Relaxed crystal structures

Y3Fe2Al3O12 (Ia-3d), relaxed in r2SCAN+U:
{"group": "Ia-3d", "cell": {"a": 12.196}, "sites": [["Y", "24c", 0.125, 0, 0.25], ["Fe", "16a", 0, 0, 0], ["Al", "24d", 0.375, 0, 0.25], ["O", "96h", 0.0311, 0.0549, 0.654]]}

Fe2Sc3Al3O12 (Ia-3d), relaxed in r2SCAN+U:
{"group": "Ia-3d", "cell": {"a": 11.856}, "sites": [["Sc", "24c", 0.125, 0, 0.25], ["Fe", "16a", 0, 0, 0], ["Al", "24d", 0.375, 0, 0.25], ["O", "96h", 0.0278, 0.0595, 0.6558]]}

Be3Fe2Zr3O12 (Ia-3d), relaxed in r2SCAN+U:
{"group": "Ia-3d", "cell": {"a": 11.533}, "sites": [["Zr", "24c", 0.125, 0, 0.25], ["Fe", "16a", 0, 0, 0], ["Be", "24d", 0.375, 0, 0.25], ["O", "96h", 0.0312, 0.0596, 0.6589]]}

Y3Fe2B3O12 (Ia-3d), relaxed in r2SCAN+U:
{"group": "Ia-3d", "cell": {"a": 11.596}, "sites": [["Y", "24c", 0.125, 0, 0.25], ["Fe", "16a", 0, 0, 0], ["B", "24d", 0.375, 0, 0.25], ["O", "96h", 0.0433, 0.0505, 0.6611]]}

Fe2Sc3B3O12 (Ia-3d), relaxed in r2SCAN+U:
{"group": "Ia-3d", "cell": {"a": 11.248}, "sites": [["Sc", "24c", 0.125, 0, 0.25], ["Fe", "16a", 0, 0, 0], ["B", "24d", 0.375, 0, 0.25], ["O", "96h", 0.0395, 0.0546, 0.6629]]}

Fe5Sc3O12 (Ia-3d), relaxed in r2SCAN+U:
{"group": "Ia-3d", "cell": {"a": 12.055}, "sites": [["Sc", "24c", 0.125, 0, 0.25], ["Fe", "16a", 0, 0, 0], ["Fe", "24d", 0.375, 0, 0.25], ["O", "96h", 0.0237, 0.0619, 0.6525]]}

Fe3Al2B3O12 (Ia-3d), relaxed in r2SCAN+U:
{"group": "Ia-3d", "cell": {"a": 10.899}, "sites": [["Fe", "24c", 0.125, 0, 0.25], ["Al", "16a", 0, 0, 0], ["B", "24d", 0.375, 0, 0.25], ["O", "96h", 0.0365, 0.0514, 0.6586]]}
